Relaxed point defects in Ba2Lu2O5 (Ima2)

Each is one defect in a periodic cell, named by the atoms that it adds and removes. Nearby atoms may have rearranged, and its site needn't be the most stable one. Unless it was free, the lattice is the bulk crystal's, which may come from another functional.

Lu in place of one O atom (Ba20Lu21O49, charge -2, atomic moments summing to 1 μB), loosely relaxed in r2SCAN:
90
Lattice="-8.2748 3.1561 9.1983 8.2748 3.1561 9.1983 -8.2748 9.4683 -3.0661" pbc="T T T"
Lu -8.27 9.48 -0.017
O -2.103 3.33 0.052
Ba -6.379 6.178 0.051
O -8.078 7.963 1.52
O 0.603 1.627 1.637
O -4.223 8.438 2.113
Ba -1.846 3.38 3.05
O -2.156 6.02 3.062
Ba -10.142 9.272 3.104
Ba -1.831 9.573 3.069
O -6.154 5.984 3.233
Lu -4.167 6.665 3.173
Ba -6.473 9.602 3.194
Ba 1.651 3.427 3.782
O -0.21 1.612 4.588
O -8.247 7.852 4.598
O -0.117 7.92 4.571
O -8.765 11.013 4.642
O 0.104 4.92 4.801
O -12.297 11.467 5.035
O -4.142 7.438 5.143
O -2.322 3.64 5.694
Ba -14.732 12.488 5.78
O -6.067 3.521 5.915
Ba -1.831 12.431 6.006
Ba -6.456 6.226 6.054
Ba -1.809 6.294 6.057
O -10.634 8.777 6.058
Lu 0.068 9.442 6.111
O -6.228 9.767 6.084
O -2.11 9.819 6.107
Ba -6.534 12.457 6.096
Lu -4.128 2.784 6.191
Ba 1.871 6.411 6.22
Lu -4.158 9.264 6.152
Lu -8.434 9.409 6.161
O 1.983 2.877 6.342
Lu -0.259 3.134 6.278
Lu -12.37 9.84 6.327
Lu 4.083 3.314 6.37
O -0.108 7.913 7.647
O 0.327 11.085 7.63
O -8.39 4.635 7.711
O -8.151 7.853 7.712
O -8.583 10.981 7.688
O -0.057 4.677 7.762
O -4.08 8.761 8.22
O 4.155 4.218 8.267
O -12.318 10.434 8.323
O -5.964 6.008 8.903
O 2.275 6.696 8.905
Lu -3.972 6.813 8.933
O -2.139 12.33 8.88
O -5.967 12.11 8.986
Ba -6.492 9.523 9.137
Ba -1.697 9.587 9.104
Lu -8.202 6.293 9.199
Lu 0.081 6.332 9.194
Lu -8.206 12.586 9.172
O -10.388 12.957 9.204
O -2.078 6.203 9.346
Ba -10.102 9.267 9.303
Lu -12.312 12.272 9.337
Lu -4.104 12.974 9.304
Ba -1.962 3.41 9.369
Lu 4.152 5.962 9.45
O -0.018 7.908 10.722
O -8.368 11.045 10.729
O -8.042 14.156 10.703
O 0.252 4.758 10.752
Lu -5.547 5.199 10.809
O -8.074 7.816 10.831
O -4.398 7.061 11.101
O -4.119 13.538 11.303
O 4.083 5.341 11.434
O -2.35 9.787 11.921
Ba -1.854 6.132 12.176
Lu -0.058 9.469 12.247
O -5.972 9.798 12.183
Ba 1.791 6.478 12.302
Lu -4.158 8.839 12.292
Lu -8.253 9.528 12.264
Ba -6.436 12.467 12.259
O -8.048 14.142 13.706
O -0.351 7.884 13.763
O -4.209 8.194 14.286
Lu -0.023 6.28 15.231
O -5.968 12.187 15.184
O -2.174 5.916 15.386
Ba -1.868 9.378 15.412

Lu in place of one Ba atom (Ba19Lu21O50, charge +1), loosely relaxed in r2SCAN:
90
Lattice="-8.2748 3.1561 9.1983 8.2748 3.1561 9.1983 -8.2748 9.4683 -3.0661" pbc="T T T"
O -5.921 9.852 -0.634
O -2.22 3.504 -0.064
Lu -8.375 9.406 -0.046
O -0.059 1.394 1.328
O -8.056 7.905 1.481
O -4.18 8.608 2.166
O -2.265 5.905 2.837
O -6.033 5.927 2.908
Ba -1.782 3.317 3.027
Ba -1.798 9.555 3.031
Ba -10.069 9.34 3.098
Ba -6.508 9.578 3.116
Lu -4.142 6.759 3.183
O -0.175 1.557 4.497
O -0.157 7.913 4.544
O 0.108 4.765 4.599
O -8.136 7.857 4.578
O -8.426 11.055 4.566
O -4.105 7.241 5.216
O -12.836 11.945 5.562
O -5.985 3.626 5.759
O 2.259 2.727 5.914
O -10.58 9.223 5.919
O -5.986 9.849 5.94
O -2.198 9.861 5.996
Ba -1.8 12.485 6.037
Lu -0.024 3.143 6.095
Ba -6.483 6.197 6.062
Ba -1.775 6.184 6.139
Ba 1.812 6.397 6.129
Ba -10.071 6.465 6.101
Lu -8.276 9.475 6.105
Lu 0.091 9.502 6.095
Ba -6.494 12.49 6.138
O -2.326 3.509 6.157
Lu 4.146 3.54 6.304
Lu -4.107 9.024 6.306
Lu -12.491 9.987 6.35
Lu -4.26 2.764 6.495
O -8.523 4.791 7.545
O 0.208 4.691 7.643
O -8.413 11.018 7.643
O 0.428 11.114 7.579
O -8.042 7.906 7.657
O -0.159 7.956 7.651
O 4.114 4.058 8.332
O -4.198 8.385 8.31
O -12.388 10.273 8.423
O -2.253 5.897 9.024
O -2.269 12.171 9.021
O -10.522 12.975 9.006
O -6.004 5.479 9.057
Lu -8.258 6.261 9.119
O 2.273 6.698 9.058
O -5.978 12.229 9.108
Ba -1.799 3.273 9.19
Lu 0.023 6.294 9.16
Ba -10.028 9.311 9.193
Ba 1.786 9.314 9.228
Ba -1.839 9.481 9.198
Ba -6.469 9.602 9.198
Lu -8.258 12.612 9.17
Lu -12.413 12.174 9.295
Lu 4.144 5.856 9.406
Lu -4.191 6.553 9.359
Lu -6.636 3.331 9.501
Lu -4.117 13.069 9.476
O 0.18 4.75 10.719
O -8.017 7.775 10.736
O -0.219 7.852 10.7
O -8.46 11.028 10.691
O -8.113 14.125 10.784
O -4.149 7.147 11.374
O 4.152 5.387 11.451
O -4.145 13.565 11.544
O -2.289 9.868 12.034
O -6.006 9.835 12.087
Lu -8.255 9.453 12.223
Lu -0.029 9.456 12.209
Ba -6.491 6.12 12.266
Ba -1.767 6.156 12.267
Ba 1.794 6.444 12.27
Ba -6.484 12.453 12.264
Lu -4.137 8.982 12.412
O -0.232 7.909 13.757
O -7.792 14.497 14.002
O -4.107 8.511 14.453
O -5.969 12.124 15.157
O -2.228 5.85 15.29
Lu 0.068 6.328 15.325

One O vacancy (Ba48Lu48O119, charge +2), relaxed in r2SCAN:
215
Lattice="-16.5497 0 0 0 -12.6244 12.2643 -8.2748 3.1561 15.3304" pbc="T T T"
O -12.41 -2.289 2.245
O -6.026 -0.421 2.891
O -2.262 -0.383 2.859
O -14.286 0.357 2.895
O -10.551 0.398 2.891
Lu -16.559 -0.015 3.044
Lu -8.287 -0.004 3.034
Ba -6.501 -3.024 3.078
Ba -1.778 -3.041 3.077
Lu -12.403 -0.461 3.266
Lu -4.159 0.402 3.256
O -16.369 -1.558 4.576
O -8.48 -1.551 4.585
O -4.147 -5.442 5.298
O -12.41 -0.899 5.316
O -4.13 0.902 5.293
O -6.015 -2.756 5.938
O -2.265 -2.771 5.949
O -14.287 -3.564 5.975
O -10.542 -3.57 5.954
Ba -14.764 -6.189 6.135
Ba -10.06 -6.181 6.143
Lu -16.552 -3.169 6.096
Lu -8.281 -3.155 6.097
Ba -6.502 -0.135 6.14
Ba -10.055 0.137 6.146
Ba -18.339 -0.148 6.16
Ba -14.772 0.097 6.163
Lu -4.147 -3.595 6.299
Lu -12.408 -2.734 6.333
O -8.084 -4.707 7.646
O -8.462 -1.608 7.649
O -16.734 -4.727 7.658
O -16.375 -1.614 7.651
O -4.144 -4.048 8.345
O -12.414 -8.579 8.375
O -12.41 -2.267 8.38
O -6.017 -6.726 9.004
O -10.539 -5.91 9.013
O -18.819 -0.391 9.025
O -6.01 -0.402 9.027
O -14.287 0.391 9.023
O -10.537 0.41 9.025
Ba -1.806 -9.328 9.128
O -2.264 -6.716 9.086
O -14.289 -5.917 9.1
Ba -6.5 -9.34 9.219
Lu -16.549 -6.303 9.185
Lu -8.282 -6.313 9.162
Ba -14.78 -3.266 9.189
Ba -10.05 -3.287 9.206
Ba -18.343 -3.017 9.189
Ba -6.5 -3.023 9.202
Lu -16.555 0.004 9.167
Lu -8.272 -0.001 9.162
Lu -12.399 -6.747 9.396
Lu -4.157 -5.877 9.361
Lu -12.406 -0.427 9.392
Lu -20.694 0.434 9.401
O -8.465 -7.864 10.715
O -8.085 -4.767 10.717
O -16.739 -4.733 10.705
O -16.377 -1.542 10.72
O -8.464 -1.543 10.719
O -16.736 1.549 10.717
O -8.076 1.556 10.72
O -16.376 -7.785 10.908
O -4.116 -11.708 11.44
O -12.406 -7.202 11.446
O -4.167 -5.394 11.401
O -12.403 -0.863 11.446
O -20.695 0.899 11.45
O -10.559 -9.868 12.09
Lu -16.606 -9.6 12.13
O -5.999 -9.067 12.095
O -10.547 -3.555 12.09
O -14.286 -3.511 12.089
O -18.823 -2.753 12.107
O -6.021 -2.746 12.111
O -14.356 -9.814 12.193
Lu -8.28 -9.469 12.231
O -2.217 -9.026 12.233
Ba -18.405 -6.372 12.187
Ba -14.705 -6.047 12.189
Lu -8.281 -3.156 12.23
Lu -16.579 -3.133 12.22
Ba -14.753 -12.526 12.29
Ba -10.051 -12.491 12.277
Ba -6.504 -6.445 12.269
Ba -10.049 -6.179 12.276
Ba -18.333 -0.111 12.271
Ba -6.496 -0.14 12.273
Ba -14.769 0.136 12.271
Ba -10.047 0.13 12.267
Lu -4.124 -9.883 12.474
Lu -12.427 -9.032 12.47
Lu -4.154 -3.579 12.455
Lu -12.402 -2.697 12.457
O -16.745 -4.786 13.732
O -8.092 -11.02 13.781
O -8.461 -7.921 13.784
O -8.091 -4.705 13.787
O -16.362 -1.635 13.803
O -8.472 -1.608 13.786
O -16.733 1.603 13.779
O -8.081 1.625 13.8
O -16.71 -10.845 13.886
O -4.183 -10.392 14.502
O -12.401 -8.593 14.519
O -20.667 -4.094 14.491
O -12.422 -2.28 14.516
O -20.697 2.275 14.521
O -18.744 -6.805 15.002
O -14.384 -6.038 15.031
O -18.813 -0.393 15.146
O -5.985 -6.706 15.159
O -10.566 -5.925 15.155
O -22.554 -0.409 15.162
O -14.279 0.399 15.156
O -10.541 0.389 15.164
Ba -10.047 -9.602 15.343
Ba -6.51 -9.34 15.339
Lu -8.276 -6.316 15.293
Ba -14.77 -3.266 15.317
Ba -10.05 -3.296 15.339
Ba -6.487 -3.051 15.338
Ba -18.36 -2.965 15.33
Lu -16.537 0.011 15.298
Lu -8.262 -0.015 15.295
Ba -14.765 3.037 15.343
Ba -10.087 2.957 15.347
Ba -14.679 -9.716 15.421
Lu -16.611 -6.197 15.389
Ba -18.423 -9.444 15.46
Lu -12.448 -6.75 15.502
Lu -20.633 -5.939 15.48
Lu -12.414 -0.442 15.533
Lu -20.685 0.43 15.525
O -16.375 -7.965 16.646
O -16.351 -1.571 16.83
O -24.636 1.578 16.829
O -16.742 -11.119 16.881
O -8.085 -11.077 16.852
O -8.454 -7.853 16.854
O -16.785 -4.788 16.857
O -8.092 -4.772 16.851
O -8.459 -1.542 16.859
O -16.746 1.539 16.851
O -20.647 -5.449 17.523
O -12.439 -7.202 17.552
O -12.416 -0.896 17.582
O -14.278 -9.884 18.183
O -10.539 -9.855 18.226
O -18.815 -9.069 18.219
O -6.004 -9.059 18.239
O -14.291 -3.591 18.166
O -10.543 -3.561 18.23
O -22.553 -2.78 18.215
O -18.811 -2.76 18.192
Lu -16.541 -9.484 18.353
Lu -8.272 -9.466 18.365
Ba -6.488 -6.438 18.387
Ba -14.762 -6.189 18.449
Ba -10.057 -6.19 18.393
Lu -8.276 -3.165 18.36
Lu -16.549 -3.142 18.372
Ba -23.043 -0.15 18.403
Ba -18.329 -0.132 18.412
Ba -18.362 -6.458 18.504
Lu -4.143 -9.904 18.605
Lu -12.411 -9.035 18.581
Lu -20.676 -3.612 18.558
Lu -12.424 -2.743 18.579
O -16.73 -11.002 19.913
O -8.083 -11.008 19.92
O -16.349 -7.9 19.859
O -8.464 -7.913 19.922
O -16.742 -4.714 19.901
O -8.087 -4.698 19.932
O -16.36 -1.62 19.909
O -8.456 -1.619 19.918
O -12.418 -8.574 20.626
O -20.681 -4.075 20.607
O -20.689 -10.355 20.651
O -22.56 -6.708 21.323
O -18.813 -6.729 21.262
O -14.287 -5.91 21.254
O -10.539 -5.908 21.338
Lu -16.543 -6.314 21.434
Lu -8.27 -6.313 21.426
Ba -14.766 -9.61 21.478
Ba -10.056 -9.599 21.463
Ba -18.327 -9.353 21.485
Ba -6.498 -9.335 21.461
Ba -14.778 -3.284 21.486
Ba -10.053 -3.28 21.46
Lu -12.421 -6.743 21.648
Lu -20.68 -5.889 21.658
O -16.355 -7.871 22.964
O -8.458 -7.848 23.003
O -24.637 -4.786 23.039
O -16.747 -4.773 22.975
O -12.416 -7.201 23.696
O -14.279 -9.867 24.357
O -10.533 -9.865 24.371
O -18.815 -9.072 24.357
O -22.564 -9.037 24.403
Lu -16.544 -9.467 24.497
Lu -8.273 -9.49 24.481
Ba -23.032 -6.435 24.508
Ba -18.327 -6.449 24.547
Lu -20.691 -9.892 24.732
Lu -12.408 -9.033 24.725
O -16.359 -7.919 26.047
O -8.507 -7.921 26.055
